Relaxed structures: R-3m CsICl2(01-12) on I-42d CuInS2(101)

2 cells of CsICl2(01-12) on 2 of CuInS2(101), with [01-1-1] along [010]; the film is strained by +1.0% and −0.7% in the plane and −0.1% along its normal. The learned potential PET-MAD placed the film on the substrate, for up to three pairs of terminations. DFT then relaxed up to 6 Å on each side of the interface, with the rest of the substrate held and the rest of the film rigid, and the same atoms of each slab alone.

The interface (20 Cl, 10 Cs, 20 Cu, 10 I, 20 In and 40 S atoms), relaxed in r2SCAN+rVV10:
120
Lattice="5.4971 0 0 0 12.3887 0 0 0 60.48" pbc="T T F"
S 1.465 2.058 7.792
S 4.213 8.253 7.792
Cu 5.491 0.662 8.429
Cu 2.743 6.857 8.429
Cu 0.31 3.42 9.08
Cu 3.058 9.614 9.08
S 1.242 5.568 9.259
S 3.99 11.762 9.259
In 2.645 1.441 9.84
In 5.393 7.635 9.84
S 4.224 3.237 10.624
S 1.476 9.432 10.624
In 2.75 5.154 11.208
In 0.001 11.348 11.208
S 1.394 0.859 11.947
S 4.143 7.053 11.947
Cu 0.013 2.629 12.431
Cu 2.761 8.823 12.431
S 1.215 4.486 13.042
S 3.963 10.68 13.042
Cu 2.748 0.145 13.658
Cu 0 6.339 13.658
S 4.123 1.927 14.131
S 1.374 8.122 14.131
In 2.748 3.852 14.89
In 0 10.046 14.89
S 4.282 5.705 15.505
S 1.534 11.899 15.505
In 0 1.364 16.121
In 2.748 7.559 16.121
S 1.374 3.289 16.88
S 4.123 9.483 16.88
Cu 0 5.071 17.353
Cu 2.748 11.266 17.353
S 3.963 0.73 17.968
S 1.215 6.925 17.968
Cu 2.748 2.584 18.584
Cu 0 8.778 18.584
S 4.123 4.367 19.057
S 1.374 10.561 19.057
In 0 0.097 19.816
In 2.748 6.291 19.816
S 1.534 1.95 20.432
S 4.282 8.144 20.432
In 0 3.803 21.047
In 2.748 9.998 21.047
S 1.374 5.728 21.806
S 4.123 11.922 21.806
Cu 2.748 1.316 22.279
Cu 0 7.51 22.279
S 3.963 3.17 22.895
S 1.215 9.364 22.895
Cu 2.748 5.023 23.511
Cu 0 11.217 23.511
S 1.374 0.611 23.983
S 4.123 6.806 23.983
In 0 2.536 24.742
In 2.748 8.73 24.742
S 1.534 4.389 25.358
S 4.282 10.584 25.358
In 2.748 0.048 25.974
In 0 6.243 25.974
S 4.11 1.972 26.728
S 1.372 8.176 26.731
Cu 2.745 3.766 27.211
Cu 5.47 9.945 27.235
S 3.972 5.612 27.802
S 1.221 11.794 27.828
Cu 2.732 7.445 28.436
Cu 5.434 1.212 28.462
S 1.259 3.075 28.821
S 4.104 9.245 28.953
In 5.484 5.06 29.716
In 2.751 11.227 29.717
S 1.626 6.786 30.318
S 4.294 0.63 30.366
In 2.882 2.593 30.577
In 0.287 8.766 30.708
S 3.983 4.484 31.56
S 1.477 10.62 31.708
Cl 1.026 2.018 32.413
Cl 4.874 7.901 32.999
I 2.531 1.805 34.442
Cs 4.663 11.049 34.455
I 1.593 7.909 34.584
Cs 4.844 4.803 34.804
Cl 3.586 7.912 36.185
Cl 4.152 1.653 36.435
Cl 1.985 4.759 37.02
Cl 1.986 11.056 36.999
Cs 1.164 1.706 38.692
I 3.913 4.803 38.692
Cs 1.164 7.9 38.692
I 3.913 10.997 38.692
Cl 0.341 4.803 40.371
Cl 0.341 10.997 40.371
Cl 3.877 1.706 41.062
Cl 3.877 7.9 41.062
I 0.305 1.706 42.74
Cs 3.054 4.803 42.74
I 0.305 7.9 42.74
Cs 3.054 10.997 42.74
Cl 2.231 1.705 44.419
Cl 2.231 7.9 44.419
Cl 0.27 4.803 45.11
Cl 0.27 10.997 45.11
Cs 4.944 1.706 46.789
I 2.195 4.803 46.789
Cs 4.944 7.9 46.789
I 2.195 10.997 46.789
Cl 4.117 4.808 48.481
Cl 4.117 11.002 48.481
Cl 2.156 1.71 49.209
Cl 2.156 7.904 49.209
Cs 1.333 4.807 50.772
Cs 1.333 11.002 50.772
I 4.076 1.701 50.956
I 4.076 7.895 50.956
Cl 0.488 1.7 52.603
Cl 0.488 7.894 52.603

The strained slab of R-3m CsICl2(01-12) alone (20 Cl, 10 Cs and 10 I atoms), relaxed in r2SCAN+rVV10:
40
Lattice="5.4971 0 0 0 12.3887 0 0 0 33.6" pbc="T T F"
Cl 0.125 1.692 6.983
Cl 0.126 7.903 6.98
I 2.026 1.701 8.617
I 2.028 7.902 8.614
Cs 4.77 4.802 8.784
Cs 4.765 10.999 8.789
Cl 3.967 1.709 10.373
Cl 3.967 7.898 10.371
Cl 1.984 4.805 11.07
Cl 1.984 10.998 11.071
Cs 1.163 1.707 12.756
I 3.911 4.804 12.756
Cs 1.163 7.901 12.756
I 3.911 10.998 12.756
Cl 0.339 4.804 14.435
Cl 0.339 10.998 14.435
Cl 3.876 1.707 15.126
Cl 3.876 7.901 15.126
I 0.304 1.707 16.805
Cs 3.052 4.804 16.805
I 0.304 7.901 16.805
Cs 3.052 10.998 16.805
Cl 2.229 1.706 18.483
Cl 2.229 7.901 18.483
Cl 0.268 4.804 19.174
Cl 0.268 10.998 19.174
Cs 4.942 1.707 20.853
I 2.193 4.804 20.853
Cs 4.942 7.901 20.853
I 2.193 10.998 20.853
Cl 4.115 4.809 22.545
Cl 4.115 11.003 22.545
Cl 2.154 1.711 23.273
Cl 2.154 7.905 23.273
Cs 1.331 4.809 24.837
Cs 1.331 11.003 24.837
I 4.074 1.702 25.02
I 4.074 7.896 25.02
Cl 0.486 1.701 26.667
Cl 0.486 7.896 26.667

The interface (20 Cl, 10 Cs, 20 Cu, 10 I, 20 In and 40 S atoms), relaxed in r2SCAN+rVV10:
120
Lattice="5.4971 0 0 0 12.3887 0 0 0 60.48" pbc="T T F"
S 1.353 5.666 7.785
S 4.101 11.86 7.785
S 4.359 3.288 8.986
S 1.611 9.483 8.986
In 3.139 1.217 9.069
In 0.39 7.411 9.069
In 2.766 5.019 9.65
In 0.017 11.214 9.65
S 1.266 0.827 10.567
S 4.014 7.021 10.567
Cu 5.394 2.672 10.925
Cu 2.646 8.867 10.925
S 1.237 4.461 11.569
S 3.985 10.655 11.569
Cu 2.767 0.115 12.171
Cu 0.018 6.309 12.171
S 4.109 1.922 12.681
S 1.361 8.117 12.681
In 2.748 3.852 13.429
In 0 10.046 13.429
S 4.282 5.705 14.045
S 1.534 11.899 14.045
In 0 1.364 14.66
In 2.748 7.559 14.66
S 1.374 3.289 15.419
S 4.123 9.483 15.419
Cu 0 5.071 15.892
Cu 2.748 11.266 15.892
S 3.963 0.73 16.508
S 1.215 6.925 16.508
Cu 2.748 2.584 17.124
Cu 0 8.778 17.124
S 4.123 4.367 17.596
S 1.374 10.561 17.596
In 0 0.097 18.355
In 2.748 6.291 18.355
S 1.534 1.95 18.971
S 4.282 8.144 18.971
In 0 3.803 19.587
In 2.748 9.998 19.587
S 1.374 5.728 20.346
S 4.123 11.922 20.346
Cu 2.748 1.316 20.818
Cu 0 7.51 20.818
S 3.963 3.17 21.434
S 1.215 9.364 21.434
Cu 2.748 5.023 22.05
Cu 0 11.217 22.05
S 1.374 0.611 22.523
S 4.123 6.806 22.523
In 0 2.536 23.281
In 2.748 8.73 23.281
S 1.534 4.389 23.897
S 4.282 10.584 23.897
In 2.748 0.048 24.513
In 0 6.243 24.513
S 4.123 1.972 25.272
S 1.374 8.167 25.272
Cu 2.748 3.755 25.745
Cu 0 9.95 25.745
S 3.963 5.609 26.36
S 1.215 11.803 26.36
Cu 0.004 1.28 26.988
Cu 2.734 7.454 26.977
S 4.13 9.22 27.433
S 1.405 3.038 27.476
In 0.021 4.958 28.187
In 2.788 11.158 28.162
S 4.231 0.689 28.825
S 1.518 6.847 28.827
In 5.399 8.633 29.5
In 2.647 2.483 29.593
S 1.272 10.657 30.06
S 4.052 4.507 30.166
Cu 0.337 0.314 30.313
Cu 2.955 6.531 30.548
Cu 0.1 3.403 31.167
Cu 2.788 9.605 31.231
S 1.402 1.763 31.597
S 4.241 8.052 31.56
Cl 1.7 5.49 32.398
Cl 2.532 10.959 33.215
I 0.008 5.057 34.297
Cs 3.173 1.752 34.703
I 0.459 11.072 34.734
Cs 3.03 7.954 34.847
Cl 3.785 4.807 36.281
Cl 3.983 11.107 36.416
Cl 0.394 1.834 37.04
Cl 0.376 7.945 37.047
I 3.951 1.791 38.72
Cs 1.203 4.888 38.72
I 3.951 7.985 38.72
Cs 1.203 11.082 38.72
Cl 2.026 1.791 40.399
Cl 2.026 7.985 40.399
Cl 3.987 4.888 41.089
Cl 3.987 11.082 41.089
Cs 4.81 1.791 42.768
I 2.061 4.888 42.768
Cs 4.81 7.985 42.768
I 2.061 11.082 42.768
Cl 0.136 4.888 44.447
Cl 0.136 11.082 44.447
Cl 2.097 1.791 45.138
Cl 2.097 7.985 45.138
I 0.172 1.791 46.817
Cs 2.92 4.888 46.817
I 0.172 7.985 46.817
Cs 2.92 11.082 46.817
Cl 3.747 1.796 48.508
Cl 3.747 7.99 48.508
Cl 0.211 4.892 49.237
Cl 0.211 11.086 49.237
Cs 1.034 1.795 50.8
Cs 1.034 7.99 50.8
I 3.788 4.883 50.984
I 3.788 11.077 50.984
Cl 1.879 4.882 52.631
Cl 1.879 11.077 52.631
